Relaxed structures from a DFT study of SiH2OC(CH3)(CHC(CH3)(O)) adsorbed on Si-terminated MnP-type RhSi(011) (axes b < a < c)

They can include metastable forms and reference structures, such as a clean host or a free molecule. Learned potentials proposed many of the starting structures, and made any amorphous part.

A slab (C5H9O2Rh48Si49), relaxed in rev-vdW-DF2 with the first 48 atoms held:
113
Lattice="13.2151 0 0 -5.5688 11.9845 0 0 0 25" pbc="T T F"
Si 12.645 1.027 6
Si 5.431 1.414 6
Si 7.949 4.023 6
Si 0.735 4.41 6
Si 3.253 7.019 6
Si 9.255 7.406 6
Si -1.443 10.016 6
Si 4.559 10.403 6
Rh 10.353 0.718 6.726
Rh 1.421 2.201 6.726
Rh 5.657 3.714 6.726
Rh 9.94 5.197 6.726
Rh 0.961 6.71 6.726
Rh 5.244 8.194 6.726
Rh -3.735 9.707 6.726
Rh 0.548 11.19 6.726
Rh 3.475 0.243 6.992
Rh 7.711 1.756 6.992
Rh -1.221 3.239 6.992
Rh 3.015 4.752 6.992
Rh 7.298 6.235 6.992
Rh -1.681 7.748 6.992
Rh 2.602 9.231 6.992
Rh 6.838 10.744 6.992
Si 3.701 2.543 7.718
Si 9.702 2.93 7.718
Si -0.995 5.539 7.718
Si 5.006 5.926 7.718
Si 7.524 8.535 7.718
Si 0.31 8.922 7.718
Si 2.828 11.531 7.718
Si -4.386 11.918 7.718
Si 0.161 2.173 8.795
Si 6.162 2.559 8.795
Si 8.68 5.169 8.795
Si 1.466 5.556 8.795
Si 3.984 8.165 8.795
Si -3.23 8.552 8.795
Si -0.712 11.161 8.795
Si 5.289 11.548 8.795
Rh 6.848 0.35 9.521
Rh 11.084 1.863 9.521
Rh 2.152 3.346 9.521
Rh 6.388 4.859 9.521
Rh -2.544 6.343 9.521
Rh 1.692 7.856 9.521
Rh 5.975 9.339 9.521
Rh -3.004 10.852 9.521
Rh 4.222 1.395 9.735
Rh 8.441 2.92 9.731
Rh -0.472 4.385 9.717
Rh 3.744 5.924 9.731
Rh 8.045 7.384 9.732
Rh -0.952 8.907 9.735
Rh 3.347 10.381 9.721
Rh 7.573 11.9 9.732
Si 9.125 0.703 10.49
Si 1.927 1.081 10.477
Si 4.426 3.709 10.473
Si 10.453 4.087 10.476
Si -0.246 6.696 10.46
Si 5.749 7.08 10.481
Si 8.269 9.665 10.528
Si 1.063 10.064 10.474
Si -2.405 9.807 11.613
Si 5.617 0.468 11.674
Si 11.692 0.782 11.661
Si 0.9 3.456 11.655
Si 6.998 3.783 11.657
Si 9.45 6.423 11.659
Si 2.254 6.815 11.704
Si 4.726 9.455 11.658
Rh -1.41 3.157 12.22
Rh 2.999 4.585 12.236
Rh 2.429 9.166 12.243
Rh 3.308 0.171 12.272
Rh 7.708 1.572 12.266
Rh 7.135 6.171 12.251
Rh -1.742 7.6 12.261
Rh 6.848 10.55 12.26
Rh 0.273 5.612 12.439
Rh 0.704 1.176 12.495
Rh 5.004 2.648 12.498
Rh 9.215 4.162 12.456
Rh 4.521 7.156 12.498
Rh -0.18 10.143 12.46
Rh 4.142 11.627 12.512
Rh 8.868 8.623 12.723
Si 2.703 2.358 13.026
Si 5.236 4.954 13.031
Si 9.94 1.96 13.063
Si 6.507 8.338 13.055
Si -4.17 10.977 13.051
Si 1.823 11.308 13.056
Si 0.499 7.945 13.239
Si -1.989 5.312 13.254
Si -2.517 8.143 14.415
H 9.021 8.176 14.445
O 0.584 7.676 14.913
H 2.858 6.354 15.001
H -2.134 9.399 15.12
C -1.779 5.622 15.173
C -0.29 5.447 15.345
C 0.731 6.352 15.288
O -2.199 6.948 15.523
H 0.012 4.44 15.65
H 10.955 3.599 15.804
C 2.116 6.049 15.759
H 9.585 4.739 15.86
C 10.665 4.634 16.039
H 2.249 4.983 15.986
H 2.321 6.64 16.666
H 10.87 4.825 17.105

A slab (C5H9O2Rh48Si49), relaxed in rev-vdW-DF2 with the first 48 atoms held:
113
Lattice="13.2151 0 0 -5.5688 11.9845 0 0 0 25" pbc="T T F"
Si 12.645 1.027 6
Si 5.431 1.414 6
Si 7.949 4.023 6
Si 0.735 4.41 6
Si 3.253 7.019 6
Si 9.255 7.406 6
Si -1.443 10.016 6
Si 4.559 10.403 6
Rh 10.353 0.718 6.726
Rh 1.421 2.201 6.726
Rh 5.657 3.714 6.726
Rh 9.94 5.197 6.726
Rh 0.961 6.71 6.726
Rh 5.244 8.194 6.726
Rh -3.735 9.707 6.726
Rh 0.548 11.19 6.726
Rh 3.475 0.243 6.992
Rh 7.711 1.756 6.992
Rh -1.221 3.239 6.992
Rh 3.015 4.752 6.992
Rh 7.298 6.235 6.992
Rh -1.681 7.748 6.992
Rh 2.602 9.231 6.992
Rh 6.838 10.744 6.992
Si 3.701 2.543 7.718
Si 9.702 2.93 7.718
Si -0.995 5.539 7.718
Si 5.006 5.926 7.718
Si 7.524 8.535 7.718
Si 0.31 8.922 7.718
Si 2.828 11.531 7.718
Si -4.386 11.918 7.718
Si 0.161 2.173 8.795
Si 6.162 2.559 8.795
Si 8.68 5.169 8.795
Si 1.466 5.556 8.795
Si 3.984 8.165 8.795
Si -3.23 8.552 8.795
Si -0.712 11.161 8.795
Si 5.289 11.548 8.795
Rh 6.848 0.35 9.521
Rh 11.084 1.863 9.521
Rh 2.152 3.346 9.521
Rh 6.388 4.859 9.521
Rh -2.544 6.343 9.521
Rh 1.692 7.856 9.521
Rh 5.975 9.339 9.521
Rh -3.004 10.852 9.521
Rh 4.22 1.392 9.736
Rh 8.441 2.925 9.737
Rh -0.473 4.394 9.733
Rh 3.74 5.915 9.721
Rh -0.953 8.908 9.735
Rh 3.351 10.383 9.727
Rh 7.566 11.903 9.716
Rh 8.05 7.401 9.765
Si 9.125 0.706 10.473
Si 1.924 1.08 10.485
Si 4.444 3.704 10.49
Si 10.449 4.067 10.467
Si -0.269 6.702 10.484
Si 5.749 7.085 10.476
Si 8.261 9.698 10.493
Si 1.055 10.074 10.472
Si 9.442 6.438 11.583
Si 2.299 6.759 11.65
Si 5.598 0.462 11.669
Si 11.707 0.774 11.651
Si 0.922 3.445 11.666
Si 6.962 3.806 11.696
Si 4.757 9.414 11.663
Si -2.415 9.76 11.669
Rh 7.71 1.576 12.25
Rh -1.39 3.15 12.248
Rh 3.018 4.543 12.22
Rh 2.438 9.142 12.239
Rh 6.849 10.553 12.215
Rh 3.292 0.139 12.271
Rh 7.163 6.115 12.318
Rh -1.697 7.559 12.279
Rh 4.511 7.107 12.427
Rh 0.711 1.162 12.503
Rh 5.021 2.641 12.5
Rh 9.227 4.161 12.494
Rh 0.318 5.626 12.501
Rh -0.167 10.144 12.484
Rh 4.144 11.605 12.488
Rh 8.792 8.522 12.666
Si 9.934 1.932 13.028
Si -1.972 5.312 13.014
Si 0.542 7.938 13.033
Si 1.837 11.324 13.018
Si 2.719 2.337 13.053
Si -4.194 10.914 13.055
Si 5.233 4.95 13.31
Si 6.401 8.408 13.259
H 9.366 8.047 14.189
Si 8.226 6.673 14.342
O 5.162 5.116 15.002
H 2.461 5.272 14.983
H 9.239 5.865 15.084
C 6.146 8.09 15.174
C 4.363 6.191 15.361
C 4.776 7.488 15.353
O 7.189 7.165 15.55
H 4.009 8.214 15.638
H 5.541 10.099 15.735
C 2.994 5.786 15.805
H 7.292 9.797 15.855
C 6.3 9.352 16.014
H 2.399 6.647 16.136
H 3.079 5.066 16.635
H 6.187 9.108 17.083

A slab (C5H9O2Rh48Si49), relaxed in rev-vdW-DF2 with the first 48 atoms held:
113
Lattice="13.2151 0 0 -5.5688 11.9845 0 0 0 25" pbc="T T F"
Si 12.645 1.027 6
Si 5.431 1.414 6
Si 7.949 4.023 6
Si 0.735 4.41 6
Si 3.253 7.019 6
Si 9.255 7.406 6
Si -1.443 10.016 6
Si 4.559 10.403 6
Rh 10.353 0.718 6.726
Rh 1.421 2.201 6.726
Rh 5.657 3.714 6.726
Rh 9.94 5.197 6.726
Rh 0.961 6.71 6.726
Rh 5.244 8.194 6.726
Rh -3.735 9.707 6.726
Rh 0.548 11.19 6.726
Rh 3.475 0.243 6.992
Rh 7.711 1.756 6.992
Rh -1.221 3.239 6.992
Rh 3.015 4.752 6.992
Rh 7.298 6.235 6.992
Rh -1.681 7.748 6.992
Rh 2.602 9.231 6.992
Rh 6.838 10.744 6.992
Si 3.701 2.543 7.718
Si 9.702 2.93 7.718
Si -0.995 5.539 7.718
Si 5.006 5.926 7.718
Si 7.524 8.535 7.718
Si 0.31 8.922 7.718
Si 2.828 11.531 7.718
Si -4.386 11.918 7.718
Si 0.161 2.173 8.795
Si 6.162 2.559 8.795
Si 8.68 5.169 8.795
Si 1.466 5.556 8.795
Si 3.984 8.165 8.795
Si -3.23 8.552 8.795
Si -0.712 11.161 8.795
Si 5.289 11.548 8.795
Rh 6.848 0.35 9.521
Rh 11.084 1.863 9.521
Rh 2.152 3.346 9.521
Rh 6.388 4.859 9.521
Rh -2.544 6.343 9.521
Rh 1.692 7.856 9.521
Rh 5.975 9.339 9.521
Rh -3.004 10.852 9.521
Rh 4.222 1.395 9.736
Rh 8.437 2.928 9.733
Rh -0.473 4.387 9.7
Rh 3.746 5.918 9.733
Rh 8.047 7.385 9.729
Rh 3.348 10.382 9.73
Rh 7.572 11.9 9.732
Rh -0.952 8.902 9.761
Si 9.139 0.708 10.504
Si 1.923 1.081 10.473
Si 4.421 3.706 10.474
Si 10.447 4.089 10.467
Si -0.267 6.686 10.455
Si 5.749 7.084 10.477
Si 8.276 9.665 10.533
Si 1.064 10.075 10.476
Si 0.899 3.465 11.644
Si 6.979 3.767 11.65
Si -2.402 9.791 11.637
Si 5.618 0.463 11.666
Si 11.662 0.798 11.7
Si 9.461 6.405 11.652
Si 2.311 6.796 11.66
Si 4.736 9.472 11.662
Rh 7.708 1.55 12.233
Rh -1.402 3.156 12.16
Rh 7.13 6.168 12.236
Rh 3.306 0.165 12.264
Rh 2.999 4.586 12.253
Rh 2.44 9.164 12.269
Rh 6.856 10.556 12.261
Rh 9.173 4.126 12.441
Rh -1.76 7.577 12.361
Rh 0.698 1.171 12.486
Rh 4.998 2.643 12.497
Rh 0.289 5.64 12.464
Rh 4.535 7.165 12.506
Rh -0.169 10.147 12.474
Rh 4.154 11.646 12.527
Rh 8.869 8.619 12.75
Si 2.691 2.351 13.023
Si 5.229 4.955 13.04
Si 0.545 7.929 13.033
Si 6.514 8.346 13.042
Si -4.167 10.98 13.062
Si 1.836 11.337 13.058
Si -1.962 5.229 13.222
Si 9.949 1.989 13.284
Si -2.668 7.95 14.499
H 8.878 8.178 14.461
H 7.169 2.228 14.878
O 9.868 2.267 14.978
C 9.372 4.645 15.119
C 10.752 5.269 15.093
C 8.997 3.326 15.182
H 8.571 5.365 15.312
H -2.209 9.083 15.354
O -2.573 6.641 15.524
C 7.627 2.913 15.614
H -1.32 3.525 15.698
H 6.967 3.779 15.757
H -0.479 5.087 15.923
C -1.45 4.574 15.993
H 7.708 2.363 16.566
H -1.796 4.608 17.039

A slab (C5H9O2Rh48Si49), relaxed in rev-vdW-DF2 with the first 48 atoms held:
113
Lattice="13.2151 0 0 -5.5688 11.9845 0 0 0 25" pbc="T T F"
Si 12.645 1.027 6
Si 5.431 1.414 6
Si 7.949 4.023 6
Si 0.735 4.41 6
Si 3.253 7.019 6
Si 9.255 7.406 6
Si -1.443 10.016 6
Si 4.559 10.403 6
Rh 10.353 0.718 6.726
Rh 1.421 2.201 6.726
Rh 5.657 3.714 6.726
Rh 9.94 5.197 6.726
Rh 0.961 6.71 6.726
Rh 5.244 8.194 6.726
Rh -3.735 9.707 6.726
Rh 0.548 11.19 6.726
Rh 3.475 0.243 6.992
Rh 7.711 1.756 6.992
Rh -1.221 3.239 6.992
Rh 3.015 4.752 6.992
Rh 7.298 6.235 6.992
Rh -1.681 7.748 6.992
Rh 2.602 9.231 6.992
Rh 6.838 10.744 6.992
Si 3.701 2.543 7.718
Si 9.702 2.93 7.718
Si -0.995 5.539 7.718
Si 5.006 5.926 7.718
Si 7.524 8.535 7.718
Si 0.31 8.922 7.718
Si 2.828 11.531 7.718
Si -4.386 11.918 7.718
Si 0.161 2.173 8.795
Si 6.162 2.559 8.795
Si 8.68 5.169 8.795
Si 1.466 5.556 8.795
Si 3.984 8.165 8.795
Si -3.23 8.552 8.795
Si -0.712 11.161 8.795
Si 5.289 11.548 8.795
Rh 6.848 0.35 9.521
Rh 11.084 1.863 9.521
Rh 2.152 3.346 9.521
Rh 6.388 4.859 9.521
Rh -2.544 6.343 9.521
Rh 1.692 7.856 9.521
Rh 5.975 9.339 9.521
Rh -3.004 10.852 9.521
Rh 4.225 1.397 9.736
Rh -0.468 4.388 9.706
Rh 3.745 5.912 9.732
Rh 8.051 7.388 9.729
Rh -0.95 8.915 9.727
Rh 3.353 10.383 9.721
Rh 7.565 11.911 9.73
Rh 8.442 2.923 9.773
Si 9.148 0.703 10.487
Si 1.925 1.079 10.472
Si 4.431 3.695 10.48
Si 10.46 4.088 10.475
Si -0.272 6.694 10.474
Si 5.753 7.078 10.47
Si 8.244 9.699 10.471
Si 1.069 10.061 10.461
Si 5.611 0.407 11.643
Si 0.907 3.432 11.646
Si 6.981 3.787 11.641
Si 11.646 0.815 11.718
Si 9.481 6.409 11.699
Si 2.307 6.761 11.668
Si 4.72 9.457 11.665
Si -2.399 9.743 11.656
Rh 3.308 0.148 12.243
Rh -1.398 3.159 12.182
Rh 3.022 4.544 12.248
Rh 7.128 6.155 12.235
Rh -1.672 7.541 12.234
Rh 2.426 9.115 12.24
Rh 6.816 10.573 12.246
Rh 7.635 1.563 12.299
Rh -0.175 10.114 12.441
Rh 0.699 1.148 12.486
Rh 5.023 2.616 12.532
Rh 9.18 4.131 12.451
Rh 0.326 5.593 12.463
Rh 4.532 7.149 12.489
Rh 8.822 8.61 12.485
Rh 4.11 11.632 12.491
Si 2.702 2.317 13.03
Si 5.233 4.947 13.042
Si 6.521 8.337 13.01
Si -4.163 10.92 13.023
Si 0.53 7.897 13.067
Si 1.828 11.235 13.144
Si -1.914 5.253 13.229
Si 9.95 1.99 13.276
Si 7.154 1.369 14.54
H 1.433 11.648 14.706
H 9.133 7.168 14.847
O -2.25 5.288 14.908
C 9.546 2.454 15.138
C 9.003 3.882 15.055
C 9.63 5.102 15.136
H 5.903 1.568 15.336
H 7.931 3.941 15.267
O 8.415 1.654 15.579
C 8.933 6.349 15.563
H 7.85 6.21 15.67
H 11.555 2.862 15.808
C 10.684 2.269 16.122
H 10.974 1.209 16.164
H 9.36 6.665 16.53
H 10.378 2.597 17.129
